Relaxed structures from a DFT study of Zr on Al's site paired with one Al vacancy in Zr4Al3 (P6/mmm)

They can include metastable forms and reference structures, such as a clean host or a free molecule. Learned potentials proposed many of the starting structures, and made any amorphous part.

A periodic cell (Al79Zr109), relaxed in r2SCAN:
188
Lattice="0 0 -16.1459 8.1645 -14.1413 0 -8.1645 -14.1413 0" pbc="T T T"
Zr 0.004 -18.862 -14.754
Zr -2.726 -14.134 -14.754
Zr -5.437 -18.851 -14.743
Zr 2.715 -14.145 -14.743
Zr -5.443 -9.428 -14.744
Zr 0.001 -9.426 -14.748
Zr 5.442 -9.429 -14.748
Zr -2.72 -4.714 -14.748
Zr -0.002 0 -14.748
Zr -0.003 -25.142 -13.459
Zr -0.001 -21.999 -13.458
Zr -2.723 -20.442 -13.464
Zr 2.723 -20.427 -13.458
Zr -2.738 -17.293 -13.47
Zr 2.736 -17.29 -13.464
Zr -5.458 -15.706 -13.465
Zr 0.016 -15.703 -13.47
Zr 5.444 -15.714 -13.46
Zr -5.445 -12.57 -13.458
Zr 0.002 -12.554 -13.465
Zr 5.44 -12.572 -13.457
Zr -2.721 -10.997 -13.458
Zr 2.721 -10.997 -13.459
Zr -2.719 -7.855 -13.459
Zr 2.722 -7.858 -13.459
Zr 0.002 -6.284 -13.457
Zr -0.002 -3.141 -13.46
Zr 0.036 -18.918 -12.166
Zr -2.757 -14.079 -12.166
Zr 2.745 -14.127 -12.171
Zr 8.152 -14.138 -12.167
Zr -5.443 -9.428 -12.167
Zr 0.003 -9.415 -12.167
Zr 5.44 -9.44 -12.167
Zr -2.709 -4.718 -12.167
Zr 2.698 -4.728 -12.171
Al 1.352 -25.924 -10.765
Al -0.003 -23.578 -10.765
Al -1.359 -21.246 -10.763
Al 1.374 -21.235 -10.764
Al -2.746 -18.908 -10.765
Al 2.75 -18.874 -10.763
Al -4.14 -16.493 -10.765
Al 1.419 -16.504 -10.765
Al 4.088 -16.503 -10.761
Al -5.471 -14.123 -10.763
Al 0.024 -14.088 -10.766
Al 5.441 -14.141 -10.763
Al -4.095 -11.762 -10.764
Al -1.363 -11.751 -10.763
Al 1.359 -11.777 -10.761
Al 4.081 -11.786 -10.763
Al 6.801 -11.786 -10.764
Al -2.719 -9.419 -10.765
Al 2.721 -9.428 -10.763
Al -4.074 -7.073 -10.765
Al -1.358 -7.069 -10.764
Al 1.362 -7.069 -10.763
Al 4.084 -7.078 -10.761
Al 0.002 -4.714 -10.763
Al -1.361 -2.357 -10.763
Al 1.355 -2.352 -10.761
Zr -1.36 -16.499 -10.727
Zr 0.042 -18.929 -9.351
Zr -2.764 -14.069 -9.351
Zr 2.736 -14.133 -9.351
Zr 8.151 -14.138 -9.361
Zr -5.443 -9.428 -9.36
Zr 0.003 -9.414 -9.361
Zr 5.439 -9.441 -9.361
Zr -2.708 -4.718 -9.361
Zr 2.707 -4.722 -9.351
Zr -0.005 -25.143 -8.07
Zr 0 -22 -8.069
Zr -2.715 -20.433 -8.058
Zr 2.723 -20.428 -8.069
Zr -2.76 -17.305 -8.05
Zr 2.724 -17.293 -8.058
Zr -5.446 -15.703 -8.058
Zr 0.037 -15.691 -8.051
Zr 5.444 -15.716 -8.068
Zr -5.445 -12.569 -8.069
Zr -0.007 -12.563 -8.058
Zr 5.439 -12.572 -8.07
Zr -2.722 -10.997 -8.069
Zr 2.719 -10.996 -8.068
Zr -2.717 -7.854 -8.07
Zr 2.723 -7.859 -8.068
Zr 0.004 -6.283 -8.07
Zr -0.001 -3.139 -8.068
Zr 0.032 -18.912 -6.77
Zr -5.425 -18.844 -6.781
Zr 2.703 -14.152 -6.781
Zr -2.755 -14.084 -6.77
Zr 8.155 -14.141 -6.78
Zr -5.443 -9.428 -6.785
Zr 0.004 -9.419 -6.78
Zr 5.438 -9.436 -6.78
Zr -2.712 -4.714 -6.78
Al 1.352 -25.927 -5.38
Al -0.006 -23.575 -5.38
Al -4.07 -21.195 -5.381
Al -1.364 -21.228 -5.38
Al 1.366 -21.222 -5.379
Al 2.736 -18.86 -5.381
Al -2.68 -18.825 -5.38
Al -6.783 -16.496 -5.381
Al -4.035 -16.477 -5.38
Al 1.313 -16.519 -5.38
Al 4.061 -16.5 -5.381
Al -0.042 -14.172 -5.38
Al -5.458 -14.136 -5.38
Al 5.432 -14.146 -5.382
Al -4.088 -11.774 -5.379
Al -1.358 -11.769 -5.381
Al 1.348 -11.802 -5.381
Al 4.072 -11.791 -5.382
Al 6.796 -11.789 -5.379
Al -2.716 -9.421 -5.38
Al 2.721 -9.428 -5.38
Al -4.074 -7.069 -5.38
Al -1.353 -7.066 -5.379
Al 1.37 -7.064 -5.382
Al 0.011 -4.709 -5.382
Al -1.361 -2.357 -5.38
Zr 0.03 -18.906 -3.984
Zr -5.426 -18.845 -3.985
Zr 2.704 -14.151 -3.985
Zr -2.751 -14.09 -3.984
Zr 8.155 -14.14 -3.98
Zr -5.443 -9.428 -3.981
Zr 0.004 -9.419 -3.98
Zr 5.439 -9.436 -3.98
Zr -2.712 -4.715 -3.98
Zr -0.004 -25.142 -2.691
Zr 0 -21.997 -2.694
Zr -2.715 -20.416 -2.697
Zr 2.721 -20.427 -2.694
Zr -2.739 -17.294 -2.68
Zr 2.709 -17.284 -2.697
Zr -5.431 -15.712 -2.697
Zr 0.017 -15.703 -2.68
Zr 5.442 -15.715 -2.693
Zr -5.442 -12.57 -2.694
Zr -0.006 -12.58 -2.697
Zr 5.437 -12.573 -2.692
Zr -2.722 -10.999 -2.694
Zr 2.719 -10.998 -2.692
Zr -2.718 -7.854 -2.691
Zr 2.724 -7.857 -2.693
Zr 0.005 -6.282 -2.692
Zr 0 -3.14 -2.693
Zr 0.002 -18.858 -1.411
Zr -5.431 -18.848 -1.407
Zr -2.724 -14.138 -1.411
Zr 2.709 -14.149 -1.407
Zr 8.162 -14.141 -1.405
Zr -5.443 -9.428 -1.402
Zr 0.001 -9.425 -1.405
Zr 5.442 -9.43 -1.405
Zr -2.719 -4.714 -1.405
Al 1.359 -25.925 -0.002
Al -0.001 -23.57 -0.002
Al -1.359 -21.214 -0.004
Al 1.362 -21.215 -0.004
Al -2.719 -18.856 -0.001
Al 2.722 -18.858 -0.004
Al -4.082 -16.495 -0.001
Al -1.361 -16.498 -0.009
Al 1.36 -16.501 -0.001
Al 4.082 -16.5 -0.004
Al -5.444 -14.138 -0.004
Al -0.003 -14.14 -0.001
Al 5.439 -14.143 -0.002
Al -4.084 -11.781 -0.004
Al -1.363 -11.782 -0.004
Al 1.359 -11.784 -0.005
Al 4.079 -11.787 -0.002
Al 6.801 -11.786 -0.004
Al -2.721 -9.426 -0.002
Al 2.721 -9.428 -0.003
Al -4.081 -7.071 -0.002
Al -1.358 -7.069 -0.004
Al 1.364 -7.068 -0.002
Al 4.083 -7.071 -0.005
Al 0.004 -4.712 -0.002
Al -1.361 -2.357 -0.003
Al 1.361 -2.355 -0.005

A periodic cell (Al79Zr109), relaxed in r2SCAN:
188
Lattice="0 0 -16.1459 8.1645 -14.1413 0 -8.1645 -14.1413 0" pbc="T T T"
Al 0.005 -23.568 -16.138
Al -1.358 -21.207 -16.138
Al 1.361 -21.212 -16.133
Al 2.716 -18.855 -16.138
Al -2.72 -18.848 -16.139
Al -1.366 -16.489 -16.13
Al 1.354 -16.496 -16.139
Al -6.798 -11.786 -16.139
Al -4.077 -11.793 -16.13
Al -2.723 -9.434 -16.139
Al -4.085 -7.075 -16.138
Zr 2.722 -14.14 -14.764
Zr 0.001 -9.427 -14.764
Zr 2.72 -4.713 -14.764
Zr -0.001 -0.001 -14.764
Zr -2.713 -23.563 -14.746
Zr 5.434 -18.86 -14.746
Zr -0.007 -18.843 -14.724
Zr -2.722 -14.141 -14.739
Zr -5.436 -9.439 -14.724
Zr -5.5 -15.745 -13.516
Zr 5.43 -15.717 -13.463
Zr 5.456 -12.564 -13.463
Zr 0.056 -12.537 -13.516
Zr 2.745 -10.985 -13.479
Zr 2.733 -7.847 -13.463
Zr -0.011 -6.293 -13.463
Zr -0.024 -3.156 -13.479
Zr 0.014 -25.143 -13.447
Zr 0.005 -21.994 -13.443
Zr -2.717 -20.412 -13.447
Zr 2.717 -20.429 -13.443
Zr -2.735 -17.257 -13.429
Zr 2.707 -17.28 -13.447
Zr -0.016 -15.687 -13.429
Zr -5.427 -12.595 -13.428
Zr -2.708 -11.025 -13.428
Zr -2.726 -7.87 -13.447
Zr -2.703 -23.558 -12.163
Zr 5.424 -18.866 -12.163
Zr 8.109 -14.159 -12.195
Zr 2.777 -14.123 -12.195
Zr 0.043 -9.388 -12.195
Zr 2.678 -4.753 -12.195
Zr -0.009 -18.84 -12.143
Zr -2.722 -14.141 -12.071
Zr -5.434 -9.442 -12.143
Al -4.238 -16.575 -10.906
Al -5.588 -14.237 -10.906
Al 0.144 -14.045 -10.906
Al -1.206 -11.707 -10.906
Al -1.326 -25.927 -10.759
Al 0.016 -23.575 -10.756
Al -4.067 -21.181 -10.759
Al -1.359 -21.194 -10.756
Al 1.361 -21.212 -10.757
Al -2.694 -18.769 -10.756
Al 2.705 -18.848 -10.756
Al 1.273 -16.479 -10.756
Al 4.047 -16.496 -10.759
Al 6.774 -16.51 -10.768
Al 5.443 -14.141 -10.759
Al -6.716 -11.803 -10.755
Al 1.418 -11.751 -10.793
Al 4.112 -11.772 -10.768
Al -2.749 -9.512 -10.755
Al 2.747 -9.407 -10.768
Al -4.084 -7.088 -10.756
Al -1.377 -7.101 -10.759
Al 1.361 -7.07 -10.759
Al -0.025 -4.733 -10.768
Al 1.303 -2.39 -10.793
Zr -1.719 -15.878 -10.088
Zr -3.725 -12.404 -10.088
Zr -2.712 -23.563 -9.366
Zr 5.434 -18.86 -9.366
Zr 8.15 -14.153 -9.369
Zr 2.735 -14.129 -9.369
Zr 0.018 -9.421 -9.369
Zr 2.704 -4.719 -9.369
Zr -0.012 -18.834 -9.35
Zr -5.431 -9.448 -9.35
Zr -5.383 -15.678 -8.159
Zr -0.06 -12.604 -8.159
Zr -0.013 -25.13 -8.057
Zr 0.005 -21.994 -8.073
Zr -2.72 -20.442 -8.057
Zr 2.716 -20.429 -8.073
Zr 2.735 -17.293 -8.057
Zr 5.447 -15.712 -8.077
Zr 5.439 -12.57 -8.078
Zr 2.716 -11.001 -8.084
Zr 2.719 -7.859 -8.078
Zr -2.723 -7.84 -8.057
Zr 0.002 -6.281 -8.078
Zr 0.005 -3.139 -8.084
Zr -2.745 -17.415 -7.967
Zr 0.125 -15.757 -7.967
Zr -5.568 -12.524 -7.967
Zr -2.698 -10.867 -7.967
Zr -2.721 -14.141 -7.123
Zr 2.705 -23.539 -6.752
Zr -5.438 -18.856 -6.788
Zr 0.017 -18.884 -6.752
Zr -8.163 -14.136 -6.788
Zr 2.72 -14.146 -6.788
Zr -0.005 -9.426 -6.788
Zr 5.435 -9.432 -6.785
Zr -2.714 -4.709 -6.785
Al -0.009 -23.566 -5.37
Al -1.363 -21.22 -5.37
Al 1.361 -21.212 -5.366
Al 4.084 -21.203 -5.37
Al 2.73 -18.857 -5.37
Al -6.79 -16.49 -5.413
Al -4.07 -16.473 -5.409
Al -1.364 -16.492 -5.369
Al 4.09 -16.498 -5.377
Al -5.416 -14.143 -5.409
Al -0.028 -14.139 -5.409
Al 5.443 -14.141 -5.387
Al -4.079 -11.79 -5.369
Al -1.373 -11.809 -5.409
Al 1.347 -11.792 -5.413
Al 4.074 -11.787 -5.393
Al 6.795 -11.784 -5.377
Al 2.715 -9.433 -5.393
Al -1.357 -7.063 -5.377
Al 1.361 -7.07 -5.387
Al 4.078 -7.078 -5.377
Al 0.006 -4.708 -5.393
Al -1.353 -2.354 -5.393
Al 1.351 -25.92 -5.345
Al -2.722 -18.866 -5.345
Al 1.37 -16.503 -5.345
Al -2.721 -9.416 -5.345
Zr 2.718 -23.562 -3.967
Zr -5.442 -18.854 -3.986
Zr 0.004 -18.861 -3.967
Zr -8.163 -14.141 -3.986
Zr -2.722 -14.141 -4.049
Zr 2.72 -14.141 -3.986
Zr -0.001 -9.428 -3.986
Zr 5.436 -9.431 -3.978
Zr -2.715 -4.71 -3.978
Zr 0.001 -25.143 -2.685
Zr 0 -21.997 -2.681
Zr -2.723 -20.423 -2.685
Zr 2.721 -20.426 -2.681
Zr -2.723 -17.274 -2.69
Zr 2.72 -17.281 -2.685
Zr -5.435 -15.708 -2.719
Zr -0.008 -15.707 -2.69
Zr 5.445 -15.711 -2.697
Zr -5.435 -12.575 -2.69
Zr -0.008 -12.574 -2.719
Zr 5.441 -12.571 -2.697
Zr -2.721 -11.008 -2.69
Zr 2.716 -11.001 -2.704
Zr -2.72 -7.859 -2.685
Zr 2.719 -7.857 -2.697
Zr 0.002 -6.283 -2.697
Zr 0.005 -3.139 -2.704
Zr -2.718 -23.566 -1.403
Zr -0.002 -18.851 -1.388
Zr 5.439 -18.857 -1.403
Zr -2.722 -14.141 -1.433
Zr 2.719 -14.139 -1.411
Zr -5.441 -9.431 -1.388
Zr 0 -9.43 -1.411
Zr 2.721 -4.711 -1.411
Zr 0.002 -0.001 -1.411
Al -1.356 -25.924 -0.004
Al -4.078 -21.208 -0.004
Al -4.08 -16.492 -0.01
Al 4.077 -16.5 -0.004
Al 6.797 -16.501 -0.013
Al -5.437 -14.142 -0.01
Al -0.006 -14.14 -0.01
Al 5.443 -14.141 -0.008
Al -1.363 -11.79 -0.01
Al 1.367 -11.78 -0.025
Al 4.089 -11.781 -0.013
Al 2.727 -9.422 -0.013
Al -1.365 -7.074 -0.004
Al 1.361 -7.07 -0.008
Al -0.006 -4.718 -0.013
Al 1.354 -2.36 -0.025

A periodic cell (Al79Zr109), relaxed in r2SCAN:
188
Lattice="0 0 -16.1459 8.1645 -14.1413 0 -8.1645 -14.1413 0" pbc="T T T"
Al -4.082 -21.207 -16.13
Al -1.36 -21.208 -16.141
Al -2.72 -18.852 -16.119
Al -4.082 -16.495 -16.117
Al -1.36 -16.496 -16.124
Al -5.443 -14.139 -16.137
Al -4.083 -11.78 -16.142
Al 2.722 -9.42 -16.139
Al 1.36 -7.063 -16.141
Al 1.36 -2.353 -16.137
Zr 2.727 -14.137 -14.772
Zr -5.441 -9.425 -14.753
Zr -2.713 -4.713 -14.767
Zr -2.719 -23.564 -14.739
Zr 0.005 -18.851 -14.739
Zr -5.43 -18.845 -14.723
Zr -8.159 -14.14 -14.745
Zr -2.714 -14.138 -14.724
Zr 0.003 -9.416 -14.746
Zr 0.002 -25.141 -13.46
Zr 0.005 -21.996 -13.46
Zr 2.735 -20.434 -13.484
Zr 2.749 -17.292 -13.513
Zr 0.01 -15.711 -13.456
Zr 5.461 -15.711 -13.478
Zr -5.437 -12.57 -13.454
Zr 0.009 -12.551 -13.48
Zr 5.447 -12.57 -13.463
Zr -2.715 -10.991 -13.466
Zr 2.73 -10.991 -13.46
Zr -2.709 -7.855 -13.47
Zr 0.016 -6.278 -13.453
Zr 0.024 -3.139 -13.452
Zr -2.703 -20.411 -13.436
Zr -2.698 -17.275 -13.412
Zr -5.417 -15.709 -13.435
Zr 2.738 -7.844 -13.444
Zr -2.717 -23.564 -12.159
Zr -8.151 -14.144 -12.165
Zr 2.762 -14.125 -12.198
Zr -5.438 -9.435 -12.174
Zr 0.016 -9.418 -12.168
Zr -2.687 -4.724 -12.191
Zr 0.039 -18.866 -12.145
Zr -5.405 -18.84 -12.141
Zr -2.711 -14.109 -12.131
Al 1.444 -16.531 -10.947
Al 0.019 -14.084 -10.921
Al 1.358 -25.926 -10.762
Al 0.003 -23.58 -10.767
Al 1.388 -21.253 -10.803
Al -1.352 -21.224 -10.766
Al 2.775 -18.896 -10.838
Al 4.114 -16.505 -10.827
Al -5.445 -14.138 -10.762
Al 5.444 -14.144 -10.773
Al -4.093 -11.751 -10.791
Al -1.348 -11.752 -10.777
Al 1.367 -11.795 -10.761
Al 4.08 -11.794 -10.761
Al 6.804 -11.789 -10.77
Al -2.707 -9.425 -10.771
Al 2.732 -9.427 -10.76
Al -4.058 -7.088 -10.784
Al -1.34 -7.076 -10.769
Al 1.38 -7.066 -10.755
Al 0.027 -4.711 -10.762
Al -1.335 -2.356 -10.774
Al -4.057 -21.187 -10.743
Al -2.618 -18.774 -10.709
Al -6.757 -16.497 -10.743
Al -3.953 -16.468 -10.709
Zr -1.031 -16.325 -9.742
Zr 0.125 -19.01 -9.37
Zr 2.684 -14.202 -9.382
Zr -2.826 -13.973 -9.36
Zr -5.434 -9.433 -9.367
Zr 0.011 -9.442 -9.358
Zr 5.442 -9.437 -9.36
Zr -2.696 -4.723 -9.387
Zr -0.002 -0.004 -9.363
Zr -5.427 -18.853 -9.338
Zr 2.839 -17.385 -8.243
Zr -0.001 -25.147 -8.074
Zr 0 -22.012 -8.073
Zr 2.724 -20.455 -8.099
Zr 5.439 -15.702 -8.099
Zr 0 -12.696 -8.073
Zr -5.439 -12.576 -8.064
Zr 5.439 -12.576 -8.083
Zr -2.703 -11.019 -8.07
Zr 2.702 -11.019 -8.077
Zr -2.715 -7.871 -8.08
Zr 2.714 -7.871 -8.067
Zr -0.001 -6.287 -8.074
Zr 0 -3.141 -8.074
Zr -2.724 -20.455 -8.048
Zr -5.439 -15.702 -8.048
Zr -2.839 -17.385 -7.904
Zr -0.125 -19.01 -6.778
Zr 5.426 -18.853 -6.809
Zr -2.686 -14.201 -6.765
Zr 2.825 -13.973 -6.787
Zr -5.443 -9.437 -6.787
Zr -0.012 -9.441 -6.788
Zr 5.433 -9.433 -6.78
Zr 2.696 -4.723 -6.76
Zr 0.001 -0.004 -6.784
Zr 1.027 -16.324 -6.411
Al -0.004 -23.58 -5.38
Al 1.351 -21.224 -5.382
Al 4.056 -21.186 -5.404
Al 2.617 -18.773 -5.44
Al 3.952 -16.468 -5.439
Al 6.757 -16.497 -5.405
Al -5.445 -14.144 -5.374
Al 5.444 -14.138 -5.385
Al -6.805 -11.789 -5.377
Al -4.081 -11.794 -5.387
Al -1.368 -11.795 -5.386
Al 1.347 -11.752 -5.37
Al 4.092 -11.751 -5.356
Al 6.805 -11.785 -5.385
Al -2.732 -9.426 -5.387
Al 2.706 -9.425 -5.376
Al -1.38 -7.066 -5.392
Al 1.34 -7.076 -5.378
Al 4.058 -7.088 -5.363
Al -0.028 -4.711 -5.385
Al 1.334 -2.356 -5.373
Al -1.389 -21.253 -5.345
Al -2.776 -18.896 -5.309
Al -4.114 -16.505 -5.321
Al -1.444 -16.53 -5.2
Al -0.02 -14.084 -5.226
Zr 2.716 -23.564 -3.988
Zr -0.04 -18.865 -4.003
Zr 5.404 -18.84 -4.006
Zr 2.71 -14.109 -4.016
Zr 8.15 -14.144 -3.983
Zr -0.016 -9.418 -3.979
Zr 5.437 -9.435 -3.973
Zr 2.686 -4.724 -3.957
Zr -2.763 -14.125 -3.95
Zr -0.003 -25.141 -2.687
Zr -0.006 -21.996 -2.687
Zr -2.736 -20.434 -2.663
Zr 2.702 -20.41 -2.711
Zr 2.697 -17.274 -2.735
Zr -5.462 -15.711 -2.67
Zr -0.011 -15.711 -2.691
Zr 5.415 -15.709 -2.712
Zr -5.448 -12.57 -2.684
Zr -0.01 -12.551 -2.667
Zr 5.436 -12.569 -2.693
Zr -2.731 -10.99 -2.687
Zr 2.714 -10.99 -2.681
Zr 2.708 -7.855 -2.677
Zr -2.738 -7.844 -2.703
Zr -0.017 -6.278 -2.694
Zr -0.025 -3.139 -2.695
Zr -2.75 -17.292 -2.634
Zr 2.718 -23.564 -1.408
Zr -0.006 -18.851 -1.407
Zr 5.429 -18.845 -1.425
Zr -2.728 -14.137 -1.375
Zr 2.713 -14.138 -1.423
Zr 8.158 -14.14 -1.403
Zr -0.004 -9.416 -1.401
Zr 5.44 -9.425 -1.394
Zr 2.712 -4.713 -1.38
Al 0 -23.567 -0.001
Al 1.359 -21.208 -0.006
Al 4.081 -21.207 -0.017
Al 2.719 -18.852 -0.028
Al 1.359 -16.496 -0.022
Al 4.081 -16.495 -0.03
Al 6.803 -16.495 -0.01
Al 0 -14.137 0
Al 5.443 -14.139 -0.011
Al -6.804 -11.783 0.001
Al -1.363 -11.775 0
Al 1.362 -11.775 -0.001
Al 4.082 -11.78 -0.005
Al 6.803 -11.783 -0.002
Al -2.723 -9.42 -0.008
Al -1.361 -7.063 -0.006
Al 0 -4.709 -0.001
